Relaxed structures: Ni3Cd on amorphous SiO2

The learned potential PET-MAD made the oxide and the electrode by melting and quenching. DFT then relaxed the atoms toward forces of 0.1 eV/Å.

A periodic stack of oxide and electrode (Cd22Ni67O68Si34), relaxed in r2SCAN:
191
Lattice="10.5 0 0 0 10.5 0 0 0 26.0438" pbc="T T T"
Si 1.894 7.703 0.143
O 6.167 8.011 0.196
O 8.628 9.214 0.231
Si 4.729 8.82 0.269
O 3.639 1.991 0.393
O 1.418 6.163 0.377
O 7.999 3.481 0.604
Si 7.571 8.289 1.004
Si 2.493 2.873 1.106
O 6.149 1.634 1.162
O 1.514 8.711 1.358
O 8.404 6.98 1.555
Si 7.462 2.39 1.741
O 4.399 9.135 1.821
O 1.44 1.964 1.923
O 8.574 1.266 2.145
O 3.17 3.924 2.152
O 7.059 9.054 2.33
Si 1.256 9.236 2.888
Si 5.553 9.199 2.914
O 10.176 9.715 2.902
Si 8.688 6.579 3.092
O 7.015 3.066 3.167
Si 9.251 0.475 3.413
O 2.028 0.056 3.492
Si 1.396 1.578 3.497
O 9.89 5.512 3.56
O 5.553 0.11 3.674
Si 3.212 3.955 3.779
O 7.309 6.044 3.769
O 1.838 7.988 3.772
O 5.266 7.963 3.894
O 10.37 1.492 4.056
O 9.29 7.684 4.194
O 2.203 2.757 4.29
O 4.678 3.553 4.305
O 2.868 5.47 4.281
O 8.098 0.083 4.523
Si 6.202 3.118 4.581
Si 2.39 6.92 4.867
Si 6.521 0.206 4.98
Si 10.011 6.411 4.986
Si 7.277 5.774 5.384
O 6.288 1.737 5.461
Si 5.217 7.983 5.504
O 6.832 4.236 5.582
O 0.969 6.565 5.667
O 3.619 7.583 5.766
O 5.915 9.455 5.915
O 8.809 5.918 6.001
O 6.201 6.802 6.05
Cd 1.773 0.759 8.291
Cd 9.528 1.792 8.369
Cd 7.551 3.901 8.485
Cd 8.267 7.88 8.57
Ni 10.201 9.677 8.565
Cd 4.621 5.341 8.871
Cd 0.846 6.817 9.141
Cd 4.075 9.731 9.12
Cd 5.61 1.738 9.398
Cd 1.597 3.451 9.387
Ni 5.659 7.804 9.717
Ni 8.143 10.318 9.749
Ni 7.094 6.013 9.924
Ni 1.633 9.212 10.011
Ni 3.358 7.451 10.246
Ni 0.065 0.592 10.508
Ni 7.993 2.096 10.48
Ni 9.825 8.81 10.648
Ni 4 3.463 10.703
Ni 8.634 4.394 10.862
Ni 6.357 3.978 10.961
Ni 2.622 5.371 10.95
Ni 9.215 6.64 10.964
Ni 5.999 10.159 11
Ni 7.52 8.369 11.136
Cd 2.884 1.041 11.341
Ni 0.351 4.995 11.272
Ni 4.991 5.858 11.328
Ni 10.201 2.718 11.389
Ni 1.111 7.286 11.674
Ni 5.186 8.108 11.981
Ni 3.002 8.992 11.97
Ni 1.939 3.352 12.068
Ni 7.167 6.292 12.247
Cd 8.605 0.295 12.31
Ni 0.781 9.6 12.273
Cd 5.576 2.032 12.396
Ni 8.2 2.968 12.704
Ni 3.285 6.85 12.725
Ni 3.957 4.448 12.921
Ni 0.861 1.372 12.999
Ni 9.16 5.299 13.01
Ni 4.647 10.27 13.046
Ni 6.725 9.183 13.292
Ni 1.478 5.427 13.356
Cd 9.146 7.959 13.355
Ni 6.491 4.322 13.53
Ni 0.103 3.571 13.645
Ni 5.376 6.374 13.735
Ni 2.471 10.142 13.928
Ni 9.381 1.747 14.428
Ni 2.35 3.411 14.396
Ni 10.493 10.094 14.395
Ni 3.944 1.61 14.548
Cd 1.409 7.759 14.454
Ni 4.371 8.392 14.532
Ni 6.741 2.164 14.68
Ni 7.538 6.155 14.709
Ni 8.569 3.935 14.918
Ni 3.346 5.868 14.88
Ni 8.091 10.393 14.886
Ni 4.726 3.848 15.129
Ni 9.957 5.949 15.126
Ni 5.718 10.407 15.146
Ni 1.576 1.205 15.325
Ni 6.924 8.337 15.437
Ni 0.186 2.924 16.042
Ni 1.434 4.989 15.981
Ni 9.462 8.568 15.951
Ni 5.397 6.622 16.064
Ni 3.464 10.328 16.089
Ni 1.266 9.463 16.42
Ni 9.933 0.549 16.467
Ni 8.178 2.186 16.499
Ni 3.153 7.711 16.531
Ni 2.838 2.785 16.557
Cd 6.737 4.379 16.775
Cd 5.288 1.766 16.947
Ni 5.135 8.882 17.009
Ni 9.452 4.62 17.106
Cd 3.754 5.164 17.418
Cd 8.018 6.906 17.355
Cd 7.5 10.136 17.399
Cd 0.641 7.023 17.466
Ni 1.533 1.027 17.71
Ni 3.05 9.323 18.246
Ni 10.069 9.416 18.174
Cd 1.248 3.933 18.352
Cd 9.607 2.165 18.544
O 2.57 0.45 19.264
Si 4.303 8.884 20.03
O 7.423 0.77 20.124
O 4.36 4.897 20.236
O 9.583 9.553 20.174
O 2.64 2.837 20.368
O 5.188 10.286 20.44
O 5.263 2.49 20.549
O 5.146 7.469 20.454
Si 2.398 1.235 20.629
Si 5.995 1.105 20.911
Si 8.175 10.08 20.929
Si 4.024 3.469 20.955
O 0.888 0.958 21.182
Si 4.828 6.112 21.245
O 3.279 8.923 21.385
O 7.202 8.93 21.503
Si 10.455 10.205 21.467
O 3.383 0.935 21.917
O 9.07 0.269 22.124
O 6.051 5.419 22.155
O 3.563 6.283 22.284
O 6.591 1.337 22.441
O 0.576 9.031 22.368
O 3.707 3.714 22.535
Si 3.618 9.95 22.58
Si 6.521 8.799 23.001
O 5.15 9.692 23.108
Si 3.397 5.083 23.375
O 6.013 7.402 23.573
Si 6.079 5.807 23.771
O 2.527 9.926 23.809
Si 7.037 1.869 23.911
O 8.015 3.168 23.94
O 7.839 9.066 23.885
Si 1.015 9.337 23.907
O 1.918 5.138 24.036
O 4.664 5.266 24.409
O 10.3 10.239 24.53
O 5.638 2.141 24.699
O 7.316 5.409 24.759
O 1.068 8.037 24.834
O 7.89 0.867 24.868
Si 8.72 9.994 24.856
Si 8.345 4.189 25.181
O 9.902 4.737 25.172
Si 1.025 4.938 25.398
O 4.916 10.304 25.69
O 3.486 7.907 25.821
Si 5.073 1.392 26.022
O 1.605 3.587 26.032

A periodic stack of oxide and electrode (Cd22Ni67O68Si34), relaxed in r2SCAN:
191
Lattice="10.5 0 0 0 10.5 0 0 0 26.855" pbc="T T T"
O 1.52 5.893 0.056
O 3.728 0.021 0.207
O 2.747 3.578 0.72
O 5.356 8.568 0.97
Si 6.747 7.772 1.113
O 10.105 7.539 1.15
Si 0.593 6.271 1.343
Si 4.312 9.699 1.445
O 7.901 8.843 1.456
O 10.26 4.892 1.575
O 1.753 1.328 2.019
O 10.134 10.074 2.043
Si 2.497 2.794 2.142
Si 9.369 8.647 2.098
O 3.048 8.884 2.057
O 6.588 6.627 2.282
O 5.035 0.303 2.391
O 9.948 2.29 2.495
O 1.503 6.749 2.612
Si 0.311 0.9 2.688
Si 10.425 3.823 2.788
O 3.869 2.554 2.953
O 4.028 6.559 2.966
Si 2.79 7.617 3.034
O 1.529 3.714 3.067
Si 5.511 6.951 3.447
Si 4.6 1.264 3.609
O 9.139 8.066 3.604
O 5.613 8.584 3.762
O 9.669 4.561 3.976
O 0.542 0.452 4.248
O 5.835 1.879 4.479
O 2.675 8.286 4.507
O 3.663 0.383 4.588
O 8.561 1.869 4.713
O 5.778 6.613 5.038
O 7.312 4.145 5.085
Si 7.108 2.51 5.192
Si 8.893 7.96 5.209
Si 8.831 4.763 5.322
Si 5.886 8.254 5.368
Si 3.251 9.533 5.393
O 8.909 6.367 5.654
O 7.443 8.582 5.707
Si 0.429 10.3 5.735
O 10.042 8.932 5.839
O 4.637 8.987 6.14
Si 9.098 2.09 6.276
O 1.941 9.977 6.276
O 9.57 3.687 6.38
O 10.194 0.968 6.662
O 7.496 2.1 6.782
Cd 2.463 2.94 8.593
Cd 6.623 6.913 8.632
Cd 4.313 5.24 8.839
Cd 10.272 4.278 8.908
Cd 7.374 4.02 9.266
Cd 5.155 1.85 9.56
Cd 9.731 6.96 9.634
Cd 1.879 8.08 9.641
Cd 7.798 9.376 9.728
Cd 0.238 0.702 9.808
Ni 1.788 5.431 10.099
Cd 4.282 9.485 10.165
Ni 2.831 1.344 10.709
Ni 9.333 2.776 10.823
Ni 1.138 3.105 10.862
Ni 3.464 3.707 10.887
Ni 9.981 9.005 11.214
Ni 7.046 2.316 11.319
Ni 5.674 4.298 11.338
Ni 6.232 0.096 11.408
Cd 3.999 6.386 11.526
Ni 8.64 0.521 11.628
Ni 10.221 5.167 11.563
Cd 7.424 7.049 11.55
Ni 1.819 9.88 11.555
Ni 7.928 4.497 11.8
Ni 1.069 7.154 11.955
Ni 4.863 2.206 12.182
Ni 0.369 1.165 12.384
Ni 2.039 4.819 12.381
Ni 4.051 0.118 12.531
Ni 2.452 2.352 12.819
Ni 5.703 8.667 12.872
Ni 8.648 2.467 13.021
Ni 8.087 9.141 13.048
Ni 0.2 3.459 13.08
Ni 9.53 7.207 13.107
Ni 4.118 4.209 13.244
Ni 5.934 5.792 13.203
Cd 2.967 8.32 13.206
Ni 0.25 9.393 13.331
Ni 6.533 3.548 13.711
Cd 6.628 0.84 13.854
Ni 8.751 4.837 13.856
Ni 0.554 5.583 13.904
Ni 2.204 0.244 14.028
Ni 9.266 0.482 14.133
Ni 7.479 7.033 14.368
Ni 2.995 6.013 14.472
Ni 0.541 1.897 14.698
Ni 2.046 3.826 14.733
Ni 0.852 7.685 14.705
Ni 4.462 9.81 14.704
Cd 4.146 2.112 14.847
Ni 4.921 7.389 14.765
Ni 9.164 8.73 15.224
Ni 6.721 9.045 15.231
Ni 8.424 2.593 15.279
Ni 5.097 4.947 15.297
Ni 9.497 6.385 15.502
Ni 10.258 4.038 15.662
Ni 7.483 4.973 15.815
Ni 2.748 8.272 15.827
Cd 0.783 10.146 16.096
Ni 8.165 0.304 16.156
Ni 6.324 2.907 16.229
Ni 1.413 5.74 16.198
Ni 5.743 0.495 16.394
Ni 2.013 2.08 16.499
Ni 6.351 6.878 16.562
Ni 3.35 0.175 16.656
Ni 3.256 4.147 16.804
Ni 4.841 8.762 16.803
Ni 9.994 1.845 16.851
Ni 3.935 6.442 16.868
Ni 0.437 7.747 17.093
Ni 8.471 7.482 17.265
Ni 8.538 3.68 17.418
Ni 4.436 2.183 17.522
Ni 5.578 4.694 17.534
Ni 9.911 5.618 17.626
Ni 6.963 9.286 17.669
Ni 0.845 3.722 17.77
Cd 9.458 9.727 18.227
Cd 7.266 1.525 18.299
Cd 2.658 8.804 18.403
Ni 4.943 10.39 18.585
Cd 2.022 5.978 18.653
Cd 5.513 7.385 18.938
O 0.389 2.906 19.64
O 2.583 1.804 20.545
O 5.046 0.555 20.642
O 6.182 5.414 20.668
O 0.44 0.273 20.832
Si 0.993 1.799 20.751
O 8.689 3.978 20.797
Si 10.302 3.877 20.884
O 0.18 8.01 20.942
Si 4.049 1.813 21.161
O 4.757 3.242 21.164
O 0.381 5.345 21.317
Si 7.659 5.091 21.379
O 8.519 6.444 21.549
Si 0.333 9.432 21.749
Si 10.119 6.713 21.759
Si 5.406 4.535 21.871
O 0.417 2.772 21.951
Si 5.027 10.423 22.189
O 4.295 8.99 22.327
O 6.86 4.362 22.645
O 4.013 1.147 22.667
O 1.671 9.317 22.661
O 9.465 9.458 22.656
O 4.289 5.181 22.818
O 6.404 0.009 23.024
Si 3.022 8.762 23.344
O 10.273 7.114 23.355
O 2.93 7.197 23.741
Si 9.325 8.353 23.872
O 0.046 1.276 24.139
O 7.882 7.653 24.096
Si 3.974 6.028 24.172
O 5.372 6.731 24.612
Si 6.495 0.152 24.659
O 3.348 9.605 24.67
O 7.967 0.725 25.064
Si 6.622 7.622 25.115
Si 9.574 0.429 25.194
O 5.205 1.009 25.162
O 9.739 9.288 25.152
O 2.498 1.482 25.331
O 3.328 5.035 25.295
O 6.242 9.184 25.286
Si 0.948 1.933 25.379
Si 3.706 0.429 25.522
O 1.062 3.55 25.586
Si 2.173 4.507 26.339
O 10.409 1.146 26.447
O 7.06 7.043 26.56

A periodic stack of oxide and electrode (Cd22Ni67O68Si34), relaxed in r2SCAN:
191
Lattice="10.5 0 0 0 10.5 0 0 0 27.2045" pbc="T T T"
O 10.481 1.871 0.293
Si 2.226 5.11 0.264
Si 0.76 9.306 0.397
Si 10.062 6.4 0.793
O 0.232 7.857 0.808
O 0.721 5.264 0.863
O 3.123 4.247 1.327
Si 3.144 2.611 1.445
O 5.564 8.054 1.453
O 0.74 10.289 1.678
Si 0.417 1.378 1.788
O 8.986 6.396 1.983
O 4.37 1.899 2.2
O 1.764 2.173 2.187
O 6.199 10.44 2.527
O 9.712 1.61 2.845
Si 6.031 8.825 2.806
Si 5.421 1.204 3.208
O 7.49 8.222 3.28
Si 8.62 7.039 3.42
O 6.339 2.445 3.73
O 4.761 8.646 3.834
O 10.062 7.354 4.162
O 7.944 5.845 4.265
O 2.369 10.237 4.335
Si 9.568 2.065 4.398
O 9.594 3.689 4.42
O 4.761 0.551 4.55
O 3.748 3.978 4.568
Si 3.876 9.67 4.754
O 1.696 5.676 4.989
O 0.358 1.448 5.127
O 8.19 1.622 5.194
Si 8.732 4.813 5.222
Si 6.863 2.617 5.263
Si 0.44 6.654 5.386
Si 1.711 0.683 5.509
Si 3.214 5.284 5.5
Si 3.884 2.971 5.863
O 7.492 3.991 5.892
O 4.176 6.454 5.869
O 2.837 1.766 5.951
O 9.795 5.681 6.111
O 5.461 2.539 6.162
O 3.559 9.086 6.238
O 1.066 7.802 6.299
O 3.275 4.175 6.841
O 1.346 10.276 6.803
Si 2.11 8.792 7.146
Cd 4.773 7.075 7.895
Ni 7.729 0.223 8.546
Cd 6.267 2.947 8.507
Cd 10.329 0.813 8.589
Ni 3.62 4.589 8.742
Cd 1.625 2.882 9.052
Cd 8.558 6.66 9.132
Ni 2.268 8.232 9.32
Cd 2.929 0.201 9.404
Cd 1.062 5.799 9.408
Ni 5.595 0.44 9.508
Ni 6.876 8.803 9.476
Ni 8.277 1.932 9.884
Ni 4.073 2.403 9.92
Ni 4.611 8.733 9.911
Ni 9.866 3.574 10.037
Ni 6.109 6.663 10.232
Ni 9.159 9.659 10.15
Ni 3.659 6.495 10.304
Ni 7.545 4.417 10.376
Ni 5.17 4.487 10.483
Ni 2.771 4.281 10.943
Ni 10.425 7.748 10.905
Ni 1.002 9.761 10.866
Ni 6.257 2.286 11.008
Ni 9.518 5.49 11.322
Ni 8.068 7.944 11.366
Ni 2.271 2.006 11.611
Cd 7.13 10.461 11.591
Ni 4.295 0.547 11.691
Ni 2.983 8.703 11.661
Cd 10.199 1.229 11.79
Ni 8.491 3.079 12.077
Ni 4.355 2.942 12.201
Ni 0.472 3.735 12.177
Ni 7.354 6.008 12.292
Cd 1.623 6.189 12.266
Cd 5.542 8.26 12.333
Ni 6.421 3.952 12.61
Cd 4.585 5.705 12.772
Ni 9.305 9.438 12.771
Ni 2.007 0.133 12.966
Ni 0.989 8.592 13.022
Ni 9.632 7.039 13.114
Ni 5.916 1.656 13.323
Ni 2.629 3.893 13.278
Ni 9.026 4.824 13.595
Ni 8.2 0.983 13.698
Ni 3.996 9.811 13.716
Ni 1.365 2.144 13.935
Ni 3.22 7.641 13.891
Ni 3.661 1.642 14.141
Ni 9.714 2.697 14.208
Ni 6.253 10.085 14.336
Cd 7.458 7.773 14.432
Ni 10.481 0.34 14.465
Ni 7.421 3.053 14.492
Ni 4.864 3.694 14.569
Ni 0.67 4.529 14.562
Ni 6.942 5.271 14.579
Ni 1.145 6.916 14.753
Ni 2.953 5.464 14.868
Ni 10.037 8.566 14.978
Ni 1.933 9.232 15.172
Ni 4.935 8.364 15.345
Ni 9.493 6.273 15.493
Ni 8.321 10.002 15.454
Ni 2.602 3.314 15.646
Ni 5.069 6.069 15.588
Ni 6.272 1.519 15.754
Ni 4.336 0.069 15.861
Ni 2.078 0.979 15.926
Ni 8.747 1.663 16.048
Ni 8.642 4.181 16.171
Ni 2.963 7.265 16.372
Ni 6.146 4.066 16.496
Ni 1.229 5.425 16.65
Ni 7.286 6.233 16.719
Cd 0.378 2.89 16.901
Ni 0.628 7.764 16.934
Ni 8.669 8.136 16.922
Cd 10.419 10.316 17.137
Cd 4.253 2.147 17.327
Cd 6.53 9.853 17.273
Cd 3.648 4.913 17.522
Cd 2.771 9.5 17.708
Cd 5.202 7.433 17.884
Cd 7.399 2.52 18.041
Cd 9.569 5.866 18.092
O 7.296 1.221 20.244
O 9.667 2.372 20.468
O 9.798 10.177 20.708
Si 8.867 1.006 20.855
O 10.25 7.466 20.98
O 0.333 4.776 21.12
Si 10.075 3.42 21.637
Si 10.028 8.906 21.736
O 5.704 10.233 21.699
Si 6.664 1.041 21.812
Si 0.353 6.232 21.873
O 8.223 0.986 22.362
O 1.842 6.672 22.355
O 8.765 3.926 22.486
O 3.577 8.672 22.541
O 8.642 8.795 22.558
O 0.467 2.531 22.669
O 0.876 9.071 22.677
O 5.882 2.055 22.825
Si 4.935 9.458 22.926
Si 2.152 8.099 23.091
O 9.913 6.12 23.2
O 6.1 8.446 23.468
Si 9.127 4.83 23.804
Si 7.662 8.804 23.83
O 4.493 0.143 23.958
Si 5.117 1.635 24.222
Si 0.279 2.523 24.285
O 7.602 10.248 24.538
O 4.071 2.785 24.631
O 10.205 3.99 24.684
O 7.84 5.253 24.68
O 2.276 7.861 24.695
O 9.741 1.459 24.888
O 1.666 2.083 24.942
O 8.269 7.796 24.904
O 6.018 1.471 25.556
Si 2.862 2.822 25.709
Si 7.956 6.479 25.756
Si 7.028 0.282 25.954
O 2.355 4.314 26.055
O 4.491 8.129 26.12
Si 2.908 7.912 26.195
Si 9.699 0.945 26.415
O 10.3 9.943 26.462
O 9.246 6.14 26.639
O 6.647 6.779 26.644
O 6.5 9.513 26.771
O 8.161 0.943 26.876
O 2.248 9.151 26.994
O 3.201 2.069 27.104
O 2.727 6.59 27.102
Si 5.795 8.102 27.063

A periodic stack of oxide and electrode (Cd22Ni67O68Si34), relaxed in r2SCAN:
191
Lattice="10.5 0 0 0 10.5 0 0 0 26.3459" pbc="T T T"
Si 7.494 3.806 0.141
O 6.225 4.804 0.123
Si 4.69 5.22 0.422
O 0.221 2.571 0.605
O 8.861 4.532 0.606
O 2.787 1.847 0.663
O 8.826 9.341 0.878
O 7.28 2.568 1.165
O 0.868 5.089 1.168
O 4.565 6.622 1.231
Si 3.536 7.871 1.228
Si 10.206 3.958 1.289
O 4.045 4.078 1.354
Si 3.665 2.583 1.796
O 2.098 7.377 1.772
O 9.946 7.176 1.853
O 5.003 1.699 1.968
Si 0.857 6.416 2.108
Si 9.28 8.591 2.24
O 4.102 9.053 2.163
Si 6.486 2.089 2.49
O 9.922 3.775 2.88
O 2.743 2.715 3.112
O 7.941 8.501 3.14
O 10.42 9.337 3.116
O 7.324 0.911 3.264
O 6.276 3.276 3.593
O 0.85 5.876 3.648
O 7.207 5.99 3.6
O 0.594 1.216 3.736
Si 4.414 9.219 3.726
O 4.823 0.236 4.13
Si 7.033 7.561 4.067
O 5.542 8.142 4.148
Si 0.023 4.572 4.176
Si 1.736 2.241 4.268
Si 0.066 10.327 4.381
O 3.046 9.058 4.578
Si 7.768 0.767 4.848
O 1.028 3.543 4.929
O 9.299 5.035 5.126
Si 7.802 5.629 5.112
O 9.119 10.471 5.055
Si 6.503 3.144 5.2
O 2.576 1.353 5.319
O 7.877 2.291 5.399
O 7.66 7.206 5.571
O 1.012 9.87 5.641
Si 2.614 10.24 5.641
Si 5.147 0.638 5.692
O 6.66 0.037 5.809
O 5.278 2.264 5.834
O 6.755 4.606 5.835
O 4.002 10.363 6.585
Cd 0.219 7.963 8.057
Cd 9.568 0.468 8.472
Cd 0.966 2.931 8.68
Cd 6.83 3.869 8.751
Ni 9.415 4.744 9.16
Cd 3.625 6.704 9.226
Cd 8.004 8.553 9.187
Ni 1.099 5.627 9.267
Cd 5.643 10.323 9.262
Cd 2.02 10.397 9.306
Cd 4.404 2.665 9.485
Ni 8.788 2.599 9.874
Ni 7.51 6.026 9.929
Ni 9.767 6.859 10.227
Ni 1.551 7.824 10.224
Ni 5.857 7.753 10.304
Ni 2.758 4.419 10.439
Ni 10.196 9.27 10.572
Ni 8.214 0.286 10.799
Ni 10.487 1.191 10.823
Ni 5.183 5.428 10.818
Ni 3.72 8.918 10.829
Ni 2.213 2.157 11.02
Ni 0.284 3.572 11.079
Ni 6.36 1.704 11.225
Ni 4.043 0.756 11.286
Ni 6.863 4.004 11.446
Ni 8.963 4.901 11.482
Ni 1.049 5.754 11.615
Ni 5.846 9.821 11.731
Ni 1.825 10.452 11.871
Ni 8.727 2.465 12.147
Ni 4.402 3.192 12.137
Ni 7.041 6.416 12.146
Ni 7.809 8.673 12.065
Ni 3.376 5.79 12.288
Ni 5.051 7.629 12.448
Ni 2.071 3.874 12.698
Cd 1.938 7.995 12.694
Cd 9.682 6.985 12.794
Ni 0.565 1.999 13.039
Cd 9.879 10.154 13.005
Ni 7.503 0.533 13.113
Ni 3.835 9.625 13.241
Ni 5.429 4.997 13.292
Ni 5.192 0.996 13.39
Ni 2.941 1.669 13.384
Ni 6.649 2.772 13.409
Ni 10.317 4.294 13.48
Ni 6.157 9.309 13.99
Cd 7.889 4.855 14.197
Ni 1.736 10.304 14.234
Ni 4.014 6.843 14.318
Ni 8.838 2.144 14.422
Ni 1.472 6.059 14.368
Ni 3.352 4.657 14.519
Ni 6.312 7.035 14.457
Ni 8.329 8.234 14.505
Ni 0.201 8.385 14.748
Ni 4.676 2.841 14.76
Ni 1.501 3.286 14.916
Ni 2.543 8.301 15.209
Ni 0.294 1.304 15.411
Ni 9.793 6.22 15.35
Ni 8.957 10.326 15.531
Cd 6.647 1.206 15.681
Ni 5.372 5.213 15.702
Ni 2.697 1.415 15.793
Ni 9.831 3.808 15.84
Cd 4.416 9.937 15.964
Ni 6.916 8.909 16.205
Ni 7.596 6.558 16.343
Ni 3.164 6.237 16.406
Ni 1.039 9.7 16.428
Ni 1.221 4.929 16.63
Ni 0.978 7.281 16.718
Ni 9.297 8.295 16.777
Ni 8.935 1.943 16.863
Cd 3.524 3.62 17.002
Cd 7.272 3.951 16.956
Ni 0.95 2.596 17.211
Cd 5.279 7.314 17.4
Ni 2.867 8.454 17.587
Ni 10.376 0.479 17.834
Cd 9.572 5.808 17.946
Cd 7.95 10.223 18.101
Cd 2.463 0.467 18.272
Ni 0.539 8.767 18.577
Cd 2.092 6.296 18.837
O 4.873 3.67 19.384
O 7.439 3.035 20.354
O 10.282 3.011 20.412
O 2.63 1.964 20.478
Si 3.697 3.253 20.497
Si 6.031 3.827 20.6
O 2.372 4.277 20.577
O 10.404 8.891 20.705
O 8.908 0.812 20.823
Si 1.342 2.986 20.91
Si 8.834 2.437 20.984
O 6.361 5.372 20.988
O 8.618 6.727 21.122
Si 9.755 10.182 21.588
O 4.884 3.23 21.665
Si 9.632 7.815 21.733
Si 7.339 6.182 21.993
O 8.846 9.101 22.434
O 1.208 2.814 22.512
O 0.301 0.352 22.623
O 8.683 2.722 22.567
O 6.722 7.489 22.717
O 0.057 7.088 22.841
O 7.832 5.167 23.142
O 2.19 5.036 23.234
Si 1.17 3.877 23.707
Si 8.609 3.868 23.7
O 3.341 7.298 23.713
O 5.026 9.315 23.835
O 10.137 4.297 24.027
Si 6.369 8.35 24.041
O 1.169 8.998 24.244
Si 0.512 10.469 24.197
Si 2.722 5.983 24.412
Si 0.416 7.567 24.366
Si 4.2 8.215 24.723
O 7.421 9.181 24.895
O 1.428 0.956 25.036
O 7.802 3.293 24.972
O 9.605 10.457 24.984
O 1.831 3.417 25.094
O 1.353 6.512 25.136
O 5.578 7.363 25.085
O 9.573 7.789 25.227
O 3.778 5.33 25.428
Si 8.843 9.188 25.62
Si 1.538 2.178 26.072
O 3.403 8.526 26.088
